Relaxed structures: Fm-3m Pt(110) on Pm-3m LaZn(110)

11 cells of Pt(110) on 6 of LaZn(110), with [3-32] along [1-12]; the film is strained by −0.8% and −0.8% in the plane and +1.6% along its normal. The learned potential PET-MAD placed the film on the substrate, for up to three pairs of terminations. DFT then relaxed up to 6 Å on each side of the interface, with the rest of the substrate held and the rest of the film rigid, and the same atoms of each slab alone.

The interface (La30Pt99Zn30), relaxed in r2SCAN+rVV10:
159
Lattice="7.4728 5.2841 0 -7.4728 10.5681 0 0 0 38.4" pbc="T T F"
La -0.001 5.27 7.315
La 3.735 5.269 7.315
La -3.737 10.554 7.315
La -0.001 10.553 7.315
La 3.735 10.554 7.315
La -0.001 15.838 7.315
Zn 1.872 2.626 7.446
Zn -1.864 7.91 7.446
Zn 1.872 7.91 7.446
Zn 5.609 7.91 7.446
Zn -1.864 13.194 7.446
Zn 1.872 13.194 7.446
Zn -1.863 5.289 9.824
Zn 1.873 5.289 9.824
Zn 5.61 5.289 9.824
Zn -5.599 10.573 9.824
Zn -1.863 10.573 9.824
Zn 1.873 10.573 9.824
La 0.002 2.642 9.997
La 3.738 2.642 9.997
La -3.735 7.926 9.997
La 0.002 7.926 9.997
La 3.738 7.926 9.997
La 0.002 13.21 9.997
La 0 0 12.55
Zn -1.868 2.642 12.55
Zn 1.868 2.642 12.55
La -3.736 5.284 12.55
La 0 5.284 12.55
La 3.736 5.284 12.55
Zn -5.605 7.926 12.55
Zn -1.868 7.926 12.55
Zn 1.868 7.926 12.55
La -3.736 10.568 12.55
La 0 10.568 12.55
Zn -1.868 13.21 12.55
La 3.627 8.072 14.927
La 0.149 2.53 15.071
La -3.714 13.119 15.095
La -0.114 13.403 15.076
Zn -1.714 5.088 15.22
Zn 1.879 5.214 15.218
Zn 1.746 10.648 15.223
Zn 5.364 5.355 15.437
Zn -5.419 10.534 15.446
Zn -1.756 10.642 15.402
La -3.471 7.747 15.537
La 0.094 7.931 15.526
Zn 5.409 7.344 17.127
Zn -5.441 8.965 17.325
Zn 2.195 2.232 17.683
Zn -2.194 13.37 17.666
La 3.764 9.68 17.936
La -0.221 4.449 18.141
La 0.446 11.787 18.126
La 3.373 5.22 18.17
La 7.328 5.437 18.225
Pt -3.949 7.436 18.562
Zn -1.392 7.843 18.641
Zn 1.086 8.485 18.732
La -3.23 10.418 19.005
Pt 5.648 7.429 19.606
Pt 3.669 2.788 19.721
Pt -5.882 9.095 19.84
Pt 0.976 2.434 19.891
Pt 2.961 7.16 19.917
Pt -1.165 13.888 19.889
Pt -2.355 5.827 20
Pt 0.343 6.382 19.953
Pt -0.458 10.093 20.057
Pt 2.315 10.669 20.082
Pt 4.67 5.186 21.12
Pt -0.092 0.292 21.204
Pt 2.025 4.657 21.201
Pt -0.683 4.134 21.268
Pt -4.852 11.265 21.272
Pt -2.14 11.78 21.339
Pt -4.135 7.577 21.364
Pt -1.459 8.03 21.384
Pt 4.09 9.019 21.404
Pt 0.558 12.33 21.353
Pt 1.296 8.535 21.495
Pt 3.66 2.973 22.639
Pt 0.964 2.479 22.705
Pt 3.029 6.781 22.742
Pt 5.742 7.251 22.652
Pt -5.884 9.211 22.73
Pt -3.155 9.697 22.718
Pt -1.13 14.063 22.708
Pt -2.411 5.846 22.796
Pt 0.306 6.294 22.776
Pt -0.43 10.185 22.832
Pt 2.315 10.688 22.851
Pt -0.072 0.342 24.139
Pt -0.73 4.134 24.144
Pt 1.993 4.618 24.126
Pt 4.692 5.124 24.116
Pt -4.829 11.383 24.132
Pt -2.141 11.883 24.148
Pt -4.152 7.563 24.161
Pt -1.437 8.011 24.171
Pt 1.302 8.472 24.204
Pt 4.034 8.939 24.172
Pt 0.582 12.37 24.173
Pt 0.949 2.488 25.574
Pt 3.666 2.968 25.574
Pt -2.448 5.851 25.574
Pt 0.269 6.331 25.574
Pt 2.987 6.811 25.574
Pt 5.704 7.292 25.574
Pt -5.845 9.213 25.574
Pt -3.127 9.694 25.574
Pt -0.41 10.174 25.574
Pt 2.307 10.654 25.574
Pt -1.089 14.017 25.574
Pt -0.069 0.327 26.959
Pt -0.749 4.17 26.959
Pt 1.969 4.65 26.959
Pt 4.686 5.131 26.959
Pt -4.145 7.533 26.959
Pt -1.428 8.013 26.959
Pt 1.289 8.493 26.959
Pt 4.007 8.974 26.959
Pt -4.825 11.375 26.959
Pt -2.107 11.856 26.959
Pt 0.61 12.336 26.959
Pt 0.951 2.489 28.369
Pt 3.669 2.97 28.369
Pt -2.446 5.852 28.369
Pt 0.272 6.332 28.369
Pt 2.989 6.812 28.369
Pt 5.707 7.293 28.369
Pt -5.842 9.214 28.369
Pt -3.125 9.695 28.369
Pt -0.408 10.175 28.369
Pt 2.31 10.656 28.369
Pt -1.087 14.018 28.369
Pt -0.065 0.326 29.869
Pt -0.745 4.169 29.869
Pt 1.973 4.649 29.869
Pt 4.69 5.13 29.869
Pt -4.141 7.532 29.869
Pt -1.424 8.012 29.869
Pt 1.294 8.492 29.869
Pt 4.011 8.973 29.869
Pt -4.821 11.374 29.869
Pt -2.103 11.855 29.869
Pt 0.614 12.335 29.869
Pt 0.956 2.488 31.081
Pt 3.674 2.969 31.081
Pt -2.44 5.851 31.081
Pt 0.277 6.331 31.081
Pt 2.994 6.811 31.081
Pt 5.712 7.292 31.081
Pt -5.837 9.213 31.081
Pt -3.12 9.694 31.081
Pt -0.403 10.174 31.081
Pt 2.315 10.654 31.081
Pt -1.082 14.017 31.081

The strained slab of Fm-3m Pt(110) alone (Pt99), relaxed in r2SCAN+rVV10:
99
Lattice="7.4728 5.2841 0 -7.4728 10.5681 0 0 0 25.6" pbc="T T F"
Pt 0.93 2.493 7.327
Pt 3.647 2.974 7.327
Pt -2.467 5.856 7.327
Pt 0.251 6.336 7.327
Pt 2.968 6.816 7.327
Pt 5.686 7.297 7.327
Pt -5.863 9.218 7.327
Pt -3.146 9.699 7.327
Pt -0.429 10.179 7.327
Pt 2.289 10.659 7.327
Pt -1.108 14.022 7.327
Pt -0.09 0.332 8.524
Pt -0.769 4.175 8.524
Pt 1.949 4.655 8.524
Pt 4.666 5.135 8.524
Pt -4.165 7.537 8.524
Pt -1.448 8.018 8.524
Pt 1.269 8.498 8.524
Pt 3.987 8.978 8.524
Pt -4.845 11.38 8.524
Pt -2.127 11.861 8.524
Pt 0.59 12.341 8.524
Pt 0.928 2.493 10.032
Pt 3.645 2.974 10.032
Pt -2.469 5.856 10.032
Pt 0.249 6.336 10.032
Pt 2.966 6.816 10.032
Pt 5.683 7.297 10.032
Pt -5.865 9.218 10.032
Pt -3.148 9.699 10.032
Pt -0.431 10.179 10.032
Pt 2.287 10.659 10.032
Pt -1.11 14.022 10.032
Pt -0.091 0.332 11.393
Pt -0.771 4.175 11.393
Pt 1.947 4.655 11.393
Pt 4.664 5.135 11.393
Pt -4.167 7.537 11.393
Pt -1.45 8.018 11.393
Pt 1.267 8.498 11.393
Pt 3.985 8.978 11.393
Pt -4.847 11.38 11.393
Pt -2.129 11.861 11.393
Pt 0.588 12.341 11.393
Pt 0.928 2.493 12.808
Pt 3.645 2.974 12.808
Pt -2.469 5.856 12.808
Pt 0.248 6.336 12.808
Pt 2.966 6.817 12.808
Pt 5.683 7.297 12.808
Pt -5.866 9.219 12.808
Pt -3.148 9.699 12.808
Pt -0.431 10.179 12.808
Pt 2.286 10.66 12.808
Pt -1.11 14.022 12.808
Pt -0.09 0.332 14.193
Pt -0.77 4.175 14.193
Pt 1.948 4.656 14.193
Pt 4.665 5.136 14.193
Pt -4.166 7.538 14.193
Pt -1.449 8.018 14.193
Pt 1.269 8.499 14.193
Pt 3.986 8.979 14.193
Pt -4.846 11.381 14.193
Pt -2.128 11.861 14.193
Pt 0.589 12.341 14.193
Pt 0.93 2.495 15.602
Pt 3.648 2.975 15.602
Pt -2.466 5.857 15.602
Pt 0.251 6.338 15.602
Pt 2.968 6.818 15.602
Pt 5.686 7.298 15.602
Pt -5.863 9.22 15.602
Pt -3.146 9.7 15.602
Pt -0.428 10.181 15.602
Pt 2.289 10.661 15.602
Pt -1.108 14.023 15.602
Pt -0.086 0.332 17.103
Pt -0.765 4.174 17.103
Pt 1.952 4.655 17.103
Pt 4.669 5.135 17.103
Pt -4.162 7.537 17.103
Pt -1.445 8.017 17.103
Pt 1.273 8.498 17.103
Pt 3.99 8.978 17.103
Pt -4.841 11.38 17.103
Pt -2.124 11.86 17.103
Pt 0.593 12.341 17.103
Pt 0.935 2.494 18.315
Pt 3.653 2.974 18.315
Pt -2.461 5.856 18.315
Pt 0.256 6.337 18.315
Pt 2.973 6.817 18.315
Pt 5.691 7.297 18.315
Pt -5.858 9.219 18.315
Pt -3.141 9.699 18.315
Pt -0.423 10.179 18.315
Pt 2.294 10.66 18.315
Pt -1.103 14.022 18.315
